Relaxed structures: P-3m1 Ag2F(01-11) on Pm-3n Cr3Si(110)

3 cells of Ag2F(01-11) on 2 of Cr3Si(110), with [1-101] along [1-11]; the film is strained by +0.8% and +0.2% in the plane and −0.5% along its normal. The learned potential PET-MAD placed the film on the substrate, for up to three pairs of terminations. DFT then relaxed up to 6 Å on each side of the interface, with the rest of the substrate held and the rest of the film rigid, and the same atoms of each slab alone.

The interface (30 Ag, 48 Cr, 15 F and 16 Si atoms), relaxed in r2SCAN+rVV10:
109
Lattice="4.4659 6.3158 0 -4.4659 6.3158 0 0 0 38.4" pbc="T T F"
Si -2.229 3.178 7.645
Si 2.236 3.178 7.645
Si 0.004 6.297 7.644
Si 0.004 12.612 7.644
Cr 0.003 3.904 8.325
Cr -2.23 5.572 8.327
Cr 2.235 5.572 8.327
Cr 0.003 10.22 8.325
Cr -1.114 1.579 9.157
Cr 1.115 1.581 9.157
Cr -1.114 7.895 9.157
Cr 1.115 7.896 9.157
Cr -2.233 4.001 9.916
Cr 2.233 4.001 9.916
Cr 0 5.474 9.914
Cr 0 11.79 9.914
Si 0.001 3.162 10.713
Si -2.233 6.313 10.712
Si 2.232 6.313 10.712
Si 0.001 9.478 10.713
Cr -0.001 0.798 11.492
Cr -0.001 7.114 11.492
Cr -2.233 8.675 11.492
Cr 2.233 8.675 11.492
Cr -1.116 4.737 12.289
Cr 1.115 4.736 12.289
Cr 3.35 4.737 12.289
Cr 1.115 11.052 12.289
Cr 0 2.368 13.066
Cr -2.233 7.105 13.066
Cr 2.233 7.105 13.066
Cr 0 8.684 13.066
Si 0 0 13.856
Si -2.233 3.158 13.856
Si 2.233 3.158 13.856
Si 0 6.316 13.856
Cr 0.006 3.963 14.666
Cr -2.236 5.509 14.655
Cr 2.234 5.511 14.677
Cr -0.005 10.279 14.665
Cr 1.118 1.582 15.444
Cr -1.12 7.892 15.44
Cr 3.344 7.888 15.446
Cr 1.123 7.888 15.458
Cr -2.242 3.942 16.198
Cr 0.004 5.535 16.223
Cr 0.001 11.868 16.247
Cr 2.218 3.934 16.257
Si 0.008 3.124 17.001
Si -2.245 6.356 16.986
Si -0.054 9.474 16.989
Si 2.263 6.328 17.057
Cr -0.008 7.145 17.882
Cr 2.211 8.668 17.861
Cr 0.019 0.818 17.977
Cr -2.225 8.64 18.014
Cr 1.153 10.981 18.438
Cr -1.144 4.738 18.466
Cr 1.133 4.756 18.511
Cr 3.3 4.74 18.655
Cr -0.36 2.52 19.333
Cr 0.125 8.749 19.311
Cr -1.935 6.844 19.36
Cr 2.218 7.191 19.428
Ag 1.809 3.081 20.626
Ag -4.088 6.023 20.617
F 0.866 7.806 20.84
F -1.094 1.791 20.947
Ag -2.288 3.967 20.915
Ag -0.044 5.286 20.927
F -1.711 7.155 21.194
Ag 2.445 5.571 21.578
Ag -0.294 9.88 21.756
F 1.146 2.311 22.933
Ag -0.375 4.154 23.507
Ag -1.893 6.632 23.594
Ag 1.017 6.603 23.635
Ag 4.164 6.611 23.58
F -0.382 8.545 23.62
F 2.599 8.534 23.636
Ag 1.271 10.576 23.802
Ag 2.512 4.217 23.885
Ag -3.345 7.659 25.934
Ag -0.368 7.659 25.934
Ag 2.61 7.659 25.934
F -0.368 3.309 25.996
F -1.856 9.625 25.996
F 1.121 9.625 25.996
Ag -1.856 5.275 26.058
Ag 1.121 5.275 26.058
Ag -0.368 11.591 26.058
Ag -0.374 2.448 28.264
F -1.852 4.432 28.299
F 1.125 4.432 28.299
Ag -1.862 8.764 28.264
Ag 1.115 8.764 28.264
F -0.364 10.747 28.299
Ag -3.345 6.345 28.4
Ag -0.368 6.345 28.4
Ag 2.609 6.345 28.4
Ag -1.861 3.475 30.606
Ag 1.116 3.475 30.606
Ag -0.373 9.79 30.606
Ag -0.368 1.048 30.696
Ag -1.856 7.364 30.696
Ag 1.121 7.364 30.696
F -3.342 5.411 30.822
F -0.365 5.411 30.822
F 2.613 5.411 30.822

The slab of Pm-3n Cr3Si(110) alone (48 Cr and 16 Si atoms), relaxed in r2SCAN+rVV10:
64
Lattice="4.4659 6.3158 0 -4.4659 6.3158 0 0 0 25.6" pbc="T T F"
Si -2.229 3.178 6.992
Si 2.236 3.178 6.992
Si 0.004 6.297 6.992
Si 0.004 12.612 6.992
Cr 0.003 3.904 7.673
Cr -2.23 5.572 7.674
Cr 2.235 5.572 7.674
Cr 0.003 10.22 7.673
Cr -1.114 1.579 8.505
Cr 1.115 1.581 8.504
Cr -1.114 7.895 8.505
Cr 1.115 7.896 8.504
Cr -2.233 4.001 9.263
Cr 2.233 4.001 9.263
Cr 0 5.474 9.261
Cr 0 11.79 9.261
Si 0.001 3.162 10.06
Si -2.233 6.313 10.06
Si 2.232 6.313 10.06
Si 0.001 9.478 10.06
Cr -0.001 0.798 10.84
Cr -0.001 7.114 10.84
Cr -2.233 8.675 10.839
Cr 2.233 8.675 10.839
Cr -1.116 4.737 11.636
Cr 1.115 4.736 11.637
Cr 3.35 4.737 11.636
Cr 1.115 11.052 11.637
Cr 0 2.368 12.413
Cr -2.233 7.105 12.413
Cr 2.233 7.105 12.413
Cr 0 8.684 12.413
Si 0 0 13.203
Si -2.233 3.158 13.203
Si 2.233 3.158 13.203
Si 0 6.316 13.203
Cr 0 3.97 14.017
Cr -2.233 5.504 14.011
Cr 2.234 5.503 14.011
Cr 0 10.286 14.018
Cr -1.115 1.582 14.795
Cr 1.113 1.582 14.794
Cr -1.113 7.9 14.795
Cr 1.114 7.898 14.793
Cr -2.234 3.922 15.568
Cr 2.235 3.92 15.569
Cr -0.001 5.55 15.593
Cr 0 11.869 15.596
Si 0.003 3.145 16.343
Si -2.234 6.34 16.33
Si 2.234 6.337 16.331
Si -0.001 9.463 16.348
Cr -0.002 0.833 17.314
Cr 0 7.139 17.31
Cr -2.232 8.64 17.341
Cr 2.231 8.645 17.327
Cr -3.275 4.731 17.842
Cr -1.189 4.721 17.837
Cr 1.192 4.727 17.84
Cr 3.274 4.726 17.845
Cr -0.017 2.458 18.651
Cr -2.212 7.044 18.66
Cr 2.215 7.052 18.657
Cr 0.025 8.748 18.657

The strained slab of P-3m1 Ag2F(01-11) alone (30 Ag and 15 F atoms), relaxed in r2SCAN+rVV10:
45
Lattice="4.4659 6.3158 0 -4.4659 6.3158 0 0 0 23.04" pbc="T T F"
F -0.332 1.152 6.739
F -1.82 7.467 6.741
F 1.157 7.467 6.739
Ag -3.315 5.5 6.84
Ag -0.337 5.5 6.841
Ag 2.64 5.499 6.841
Ag -1.826 3.077 6.951
Ag 1.15 3.076 6.951
Ag -0.337 9.392 6.951
Ag -1.825 6.527 9.12
Ag 1.154 6.527 9.12
Ag 4.13 6.527 9.12
F 1.154 2.139 9.236
F -0.333 8.454 9.236
F 2.642 8.455 9.236
Ag -0.336 4.136 9.256
Ag 2.641 4.134 9.255
Ag 1.152 10.451 9.256
F -0.336 3.253 11.527
Ag -3.314 7.603 11.465
Ag -0.336 7.603 11.465
Ag 2.641 7.603 11.465
F -1.825 9.569 11.527
F 1.152 9.569 11.527
Ag -1.825 5.219 11.589
Ag 1.152 5.219 11.589
Ag -0.336 11.535 11.589
Ag -0.342 2.392 13.795
F -1.821 4.376 13.829
F 1.156 4.376 13.829
Ag -1.831 8.708 13.795
Ag 1.146 8.707 13.795
F -0.332 10.691 13.829
Ag -3.314 6.289 13.931
Ag -0.336 6.289 13.931
Ag 2.641 6.289 13.931
Ag -1.83 3.419 16.136
Ag 1.147 3.419 16.136
Ag -0.341 9.734 16.136
Ag -0.336 0.992 16.226
Ag -1.825 7.308 16.226
Ag 1.152 7.308 16.226
F -3.31 5.355 16.352
F -0.333 5.355 16.352
F 2.644 5.355 16.352

The interface (30 Ag, 48 Cr, 15 F and 16 Si atoms), relaxed in r2SCAN+rVV10:
109
Lattice="4.4659 6.3158 0 -4.4659 6.3158 0 0 0 38.4" pbc="T T F"
Si 0.005 0.022 7.4
Si 0.005 6.337 7.4
Cr -2.228 5.737 8.191
Cr 2.238 5.737 8.191
Cr -0.005 3.993 8.272
Cr -0.005 10.309 8.272
Cr -1.065 1.568 9.025
Cr 1.067 1.567 9.028
Cr -1.065 7.883 9.025
Cr 1.067 7.883 9.028
Cr -2.233 3.98 9.586
Cr 2.233 3.98 9.586
Cr -0.001 5.469 9.698
Cr -0.001 11.784 9.698
Si 0 3.174 10.564
Si -2.232 6.306 10.555
Si 2.233 6.306 10.555
Si 0 9.49 10.564
Cr 0 0.812 11.344
Cr 0 7.127 11.344
Cr -2.233 8.694 11.29
Cr 2.233 8.694 11.29
Cr -3.345 4.737 12.101
Cr -1.122 4.738 12.101
Cr 1.121 4.737 12.101
Cr 3.344 4.738 12.101
Cr 0 2.368 12.884
Cr -2.233 7.105 12.884
Cr 2.233 7.105 12.884
Cr 0 8.684 12.884
Si 0 0 13.674
Si -2.233 3.158 13.674
Si 2.233 3.158 13.674
Si 0 6.316 13.674
Cr 0.001 3.975 14.487
Cr -2.23 5.515 14.504
Cr 2.234 5.512 14.481
Cr 0.004 10.293 14.486
Cr -1.103 1.581 15.273
Cr -3.348 7.883 15.272
Cr -1.111 7.884 15.274
Cr 1.111 7.892 15.269
Cr -2.223 3.937 16.021
Cr 2.237 3.928 16.016
Cr 0.001 5.528 16.052
Cr 0.008 11.845 16.059
Si 0.003 3.118 16.837
Si 2.237 6.332 16.808
Si 0.018 9.451 16.82
Si -2.24 6.334 16.881
Cr -2.228 8.632 17.661
Cr 2.252 8.639 17.708
Cr 0.007 0.791 17.824
Cr 0.006 7.121 17.784
Cr -1.158 4.702 18.322
Cr 1.184 4.671 18.298
Cr 3.3 4.692 18.297
Cr -3.262 4.662 18.375
Cr 2.248 7.106 19.121
Cr 0.107 2.493 19.228
Cr -0.083 8.778 19.166
Cr -2.207 7.235 19.296
Si 2.267 3.341 20.04
Si 2.141 9.455 20.116
Ag 0.133 5.997 20.338
Ag -0.063 12.301 20.357
F -0.894 3.364 21.086
F 1.256 9.783 21.544
F 2.242 3.974 21.599
Ag -2.15 5.742 21.811
Ag 0.815 1.686 21.903
Ag 2.301 7.022 21.851
Ag -0.628 8.065 21.852
F 0.874 2.942 23.903
F -0.636 9.256 23.883
Ag -0.583 4.865 23.989
Ag 2.347 4.929 23.956
Ag 0.82 11.173 24.02
F 2.387 9.233 24.065
Ag -0.644 0.941 24.181
Ag -2.112 7.193 24.204
Ag 0.86 7.275 24.183
Ag -2.115 3.811 26.339
Ag 0.862 3.811 26.339
Ag -0.626 10.126 26.339
F -0.626 1.845 26.401
F -2.115 8.16 26.401
F 0.862 8.16 26.401
Ag -3.603 6.194 26.463
Ag -0.626 6.194 26.463
Ag 2.351 6.194 26.463
Ag -0.632 2.706 28.669
F -3.599 7.038 28.704
F -0.622 7.038 28.704
F 2.355 7.038 28.704
Ag -2.121 9.022 28.669
Ag 0.856 9.022 28.669
Ag -2.115 5.125 28.805
Ag 0.862 5.125 28.805
Ag -0.626 11.44 28.805
Ag 0.857 1.679 31.011
Ag -0.631 7.995 31.011
Ag 2.346 7.995 31.011
Ag -0.626 4.105 31.101
Ag 2.351 4.105 31.101
Ag 0.863 10.421 31.101
F -2.112 6.059 31.227
F 0.866 6.059 31.227
F 3.843 6.059 31.227

The slab of Pm-3n Cr3Si(110) alone (48 Cr and 16 Si atoms), relaxed in r2SCAN+rVV10:
64
Lattice="4.4659 6.3158 0 -4.4659 6.3158 0 0 0 25.6" pbc="T T F"
Si 0.005 0.022 6.526
Si 0.005 6.337 6.526
Cr -2.228 5.737 7.316
Cr 2.238 5.737 7.316
Cr -0.005 3.993 7.397
Cr -0.005 10.309 7.397
Cr -1.065 1.568 8.15
Cr 1.067 1.567 8.153
Cr -1.065 7.883 8.15
Cr 1.067 7.883 8.153
Cr -2.233 3.98 8.711
Cr 2.233 3.98 8.711
Cr -0.001 5.469 8.823
Cr -0.001 11.784 8.823
Si 0 3.174 9.689
Si -2.232 6.306 9.68
Si 2.233 6.306 9.68
Si 0 9.49 9.689
Cr -2.233 8.694 10.415
Cr 2.233 8.694 10.415
Cr 0 0.812 10.469
Cr 0 7.127 10.469
Cr -3.345 4.737 11.226
Cr -1.122 4.738 11.226
Cr 1.121 4.737 11.226
Cr 3.344 4.738 11.226
Cr 0 2.368 12.009
Cr -2.233 7.105 12.009
Cr 2.233 7.105 12.009
Cr 0 8.684 12.009
Si 0 0 12.799
Si -2.233 3.158 12.799
Si 2.233 3.158 12.799
Si 0 6.316 12.799
Cr 0 3.978 13.609
Cr -2.233 5.513 13.602
Cr 2.233 5.513 13.602
Cr 0 10.294 13.609
Cr -1.111 1.577 14.389
Cr 1.111 1.577 14.389
Cr -1.111 7.892 14.389
Cr 1.111 7.892 14.389
Cr -2.233 3.937 15.147
Cr 2.233 3.937 15.147
Cr 0 5.537 15.193
Cr 0 11.853 15.192
Si 0 3.144 15.945
Si -2.233 6.32 15.944
Si 2.233 6.32 15.944
Si 0 9.46 15.945
Cr -2.233 8.608 16.783
Cr 2.233 8.609 16.783
Cr 0 0.821 16.944
Cr 0 7.137 16.945
Cr -3.295 4.716 17.476
Cr -1.169 4.716 17.475
Cr 1.171 4.716 17.476
Cr 3.296 4.716 17.475
Cr 0.001 2.558 18.307
Cr -2.236 7.088 18.266
Cr 2.229 7.089 18.266
Cr 0.001 8.874 18.307
Si -2.232 9.454 19.076
Si 2.234 9.455 19.076

The interface (30 Ag, 48 Cr, 15 F and 16 Si atoms), relaxed in r2SCAN+rVV10:
109
Lattice="4.4659 6.3158 0 -4.4659 6.3158 0 0 0 38.4" pbc="T T F"
Cr 0.001 3.892 7.654
Cr -2.228 5.574 7.652
Cr 2.237 5.574 7.652
Cr 0.001 10.208 7.654
Cr -1.131 7.896 8.449
Cr 3.335 7.896 8.449
Cr -3.338 7.891 8.45
Cr 1.128 7.891 8.45
Cr -2.235 3.997 8.938
Cr 2.231 3.997 8.938
Cr -0.002 5.474 8.942
Cr -0.002 11.79 8.942
Si 0 3.175 9.94
Si -2.233 6.292 9.943
Si 2.233 6.292 9.943
Si 0 9.491 9.94
Cr 0 0.798 10.686
Cr 0 7.113 10.686
Cr -2.233 8.674 10.689
Cr 2.233 8.674 10.689
Cr -1.116 4.735 11.464
Cr 1.115 4.734 11.463
Cr 1.115 11.05 11.463
Cr -1.116 11.051 11.464
Cr 0 2.353 12.255
Cr -2.234 7.12 12.254
Cr 2.232 7.12 12.254
Cr 0 8.669 12.255
Si 0 0 13.038
Si -2.233 3.158 13.038
Si 2.233 3.158 13.038
Si 0 6.316 13.038
Cr 0 3.947 13.827
Cr -2.233 5.526 13.827
Cr 2.233 5.526 13.827
Cr 0 10.263 13.827
Cr -3.346 7.891 14.624
Cr -1.122 7.889 14.625
Cr 1.122 7.889 14.625
Cr 3.346 7.891 14.624
Cr -2.228 3.957 15.378
Cr 2.228 3.957 15.378
Cr 0 5.515 15.392
Cr 0 11.864 15.416
Si 0 3.153 16.205
Si -2.239 6.317 16.22
Si 2.239 6.317 16.219
Si 0 9.487 16.158
Cr 0 0.865 17.035
Cr 0 7.156 16.992
Cr -2.253 8.624 16.994
Cr 2.253 8.624 16.994
Cr -3.339 4.727 17.729
Cr 3.338 4.727 17.728
Cr -1.155 4.713 17.752
Cr 1.155 4.713 17.752
Cr 0 8.758 18.455
Cr -2.207 7.12 18.622
Cr 2.207 7.12 18.621
Cr 0 2.67 18.714
Si 0 0.056 19.27
Si 0 6.277 19.255
Si -2.118 9.488 19.295
Si 2.118 9.487 19.295
F -0.001 3.248 20.723
F -1.842 9.907 20.945
F 1.841 9.905 20.945
Ag -0.002 7.913 21.234
Ag -1.364 5.517 21.303
Ag 1.358 5.515 21.306
Ag -3.039 7.61 21.282
Ag 3.034 7.608 21.281
Ag -0.001 11.568 21.467
F -1.497 4.399 23.452
F 1.49 4.399 23.453
F -0.003 10.619 23.519
Ag -0.003 2.452 23.569
Ag -1.535 8.732 23.562
Ag 1.529 8.732 23.561
Ag -2.982 6.373 23.746
Ag -0.003 6.415 23.7
Ag 2.977 6.373 23.746
Ag -1.492 3.492 25.895
Ag 1.486 3.492 25.895
Ag -0.003 9.808 25.895
Ag -0.003 1.108 26.019
F -2.98 5.458 25.957
F -0.003 5.458 25.957
F 2.974 5.458 25.957
Ag -1.492 7.424 26.019
Ag 1.486 7.424 26.019
Ag -2.986 4.596 28.225
Ag -0.009 4.596 28.225
Ag 2.968 4.596 28.225
F 0.001 0.264 28.26
F -1.487 6.58 28.26
F 1.49 6.58 28.26
Ag -1.492 2.178 28.361
Ag 1.486 2.178 28.361
Ag -0.003 8.493 28.361
Ag -1.497 5.623 30.567
Ag 1.481 5.623 30.567
Ag -0.008 11.939 30.567
Ag -0.003 3.197 30.657
Ag -1.491 9.513 30.657
Ag 1.486 9.513 30.657
F -2.977 7.559 30.783
F 0 7.559 30.783
F 2.978 7.559 30.783

The slab of Pm-3n Cr3Si(110) alone (48 Cr and 16 Si atoms), relaxed in r2SCAN+rVV10:
64
Lattice="4.4659 6.3158 0 -4.4659 6.3158 0 0 0 25.6" pbc="T T F"
Cr 0.001 3.892 7.005
Cr -2.228 5.574 7.004
Cr 2.237 5.574 7.004
Cr 0.001 10.208 7.005
Cr -3.338 7.891 7.802
Cr -1.131 7.896 7.8
Cr 1.128 7.891 7.802
Cr 3.335 7.896 7.8
Cr -2.235 3.997 8.289
Cr 2.231 3.997 8.289
Cr -0.002 5.474 8.294
Cr -0.002 11.79 8.294
Si 0 3.175 9.291
Si -2.233 6.292 9.294
Si 2.233 6.292 9.294
Si 0 9.491 9.291
Cr 0 0.798 10.037
Cr 0 7.113 10.037
Cr -2.233 8.674 10.04
Cr 2.233 8.674 10.04
Cr -1.116 4.735 10.815
Cr 1.115 4.734 10.814
Cr 1.115 11.05 10.814
Cr -1.116 11.051 10.815
Cr 0 2.353 11.606
Cr -2.234 7.12 11.605
Cr 2.232 7.12 11.605
Cr 0 8.669 11.606
Si 0 0 12.389
Si -2.233 3.158 12.389
Si 2.233 3.158 12.389
Si 0 6.316 12.389
Cr 0 3.947 13.178
Cr -2.233 5.526 13.178
Cr 2.233 5.526 13.178
Cr 0 10.263 13.178
Cr -1.116 1.579 13.973
Cr 1.116 1.579 13.973
Cr -1.116 7.895 13.973
Cr 1.116 7.895 13.973
Cr -2.233 3.957 14.744
Cr 2.233 3.957 14.744
Cr 0 5.516 14.745
Cr 0 11.832 14.745
Si 0 3.167 15.553
Si -2.233 6.308 15.553
Si 2.233 6.308 15.553
Si 0 9.483 15.553
Cr 0 0.863 16.344
Cr 0 7.179 16.344
Cr -2.233 8.61 16.345
Cr 2.233 8.61 16.345
Cr -3.348 4.737 17.122
Cr -1.118 4.737 17.121
Cr 1.118 4.737 17.122
Cr 3.348 4.737 17.121
Cr 0 2.408 17.959
Cr -2.233 7.068 17.962
Cr 2.233 7.068 17.962
Cr 0 8.724 17.959
Si 0 0.032 18.588
Si 0 6.348 18.588
Si -2.233 9.442 18.59
Si 2.233 9.442 18.59
